Relaxed crystal structures

HfFe6Sn6 (P6/mmm), relaxed in r2SCAN:
{"group": "P6/mmm", "cell": {"a": 5.35, "c": 8.935}, "sites": [["Hf", "1a", 0, 0, 0], ["Fe", "6i", 0.5, 0, 0.2476], ["Sn", "2c", "1/3", "2/3", 0], ["Sn", "2d", "1/3", "2/3", 0.5], ["Sn", "2e", 0, 0, 0.3268]]}

Fe3ZnSn2 (P6/mmm), relaxed in r2SCAN:
{"group": "P6/mmm", "cell": {"a": 5.172, "c": 4.487}, "sites": [["Fe", "3f", 0.5, 0, 0], ["Zn", "1a", 0, 0, 0], ["Sn", "2d", "1/3", "2/3", 0.5]]}

Fe3AlSn2 (P6/mmm), relaxed in r2SCAN:
{"group": "P6/mmm", "cell": {"a": 5.139, "c": 4.486}, "sites": [["Fe", "3f", 0.5, 0, 0], ["Al", "1a", 0, 0, 0], ["Sn", "2d", "1/3", "2/3", 0.5]]}

FeSnSb (P4/mbm), relaxed in r2SCAN:
{"group": "P4/mbm", "cell": {"a": 6.672, "c": 5.431}, "sites": [["Fe", "4e", 0, 0, 0.2444], ["Sn", "4g", 0.1585, 0.6585, 0], ["Sb", "4h", 0.3394, 0.8394, 0.5]]}

Ir2FeSn (I4/mmm), relaxed in r2SCAN:
{"group": "I4/mmm", "cell": {"a": 4.108, "c": 7.208}, "sites": [["Fe", "2a", 0, 0, 0], ["Sn", "2b", 0, 0, 0.5], ["Ir", "4d", 0, 0.5, 0.25]]}

Ir2FeSn (P4/mmm), relaxed in r2SCAN:
{"group": "P4/mmm", "cell": {"a": 2.955, "c": 6.961}, "sites": [["Fe", "1a", 0, 0, 0], ["Sn", "1b", 0, 0, 0.5], ["Ir", "2h", 0.5, 0.5, 0.2292]]}

Fe2Ir3Sn (P-3m1), relaxed in r2SCAN:
{"group": "P-3m1", "cell": {"a": 4.341, "c": 5.403}, "sites": [["Sn", "1a", 0, 0, 0], ["Ir", "1b", 0, 0, 0.5], ["Fe", "2d", "1/3", "2/3", 0.3463], ["Ir", "2d", "1/3", "2/3", 0.8222]]}

Fe2Ir3Sn (Cmmm), relaxed in r2SCAN:
{"group": "Cmmm", "cell": {"a": 12.16, "b": 4.078, "c": 3.531}, "sites": [["Sn", "2a", 0, 0, 0], ["Fe", "4g", 0.3284, 0, 0], ["Ir", "2c", 0.5, 0, 0.5], ["Ir", "4h", 0.1729, 0, 0.5]]}

Fe2Rh3Sn (Cmmm), relaxed in r2SCAN:
{"group": "Cmmm", "cell": {"a": 12.304, "b": 4.127, "c": 3.408}, "sites": [["Sn", "2a", 0, 0, 0], ["Fe", "4g", 0.3289, 0, 0], ["Rh", "2c", 0.5, 0, 0.5], ["Rh", "4h", 0.1718, 0, 0.5]]}

Fe3Ga2Sn (P-6m2), relaxed in r2SCAN:
{"group": "P-6m2", "cell": {"a": 5.038, "c": 4.363}, "sites": [["Fe", "3j", 0.4963, 0.5037, 0], ["Ga", "1a", 0, 0, 0], ["Ga", "1d", "1/3", "2/3", 0.5], ["Sn", "1f", "2/3", "1/3", 0.5]]}

Fe2Pt3Sn (Cmmm), relaxed in r2SCAN:
{"group": "Cmmm", "cell": {"a": 11.854, "b": 3.945, "c": 3.889}, "sites": [["Sn", "2a", 0, 0, 0], ["Fe", "4g", 0.3195, 0, 0], ["Pt", "2c", 0.5, 0, 0.5], ["Pt", "4h", 0.1706, 0, 0.5]]}
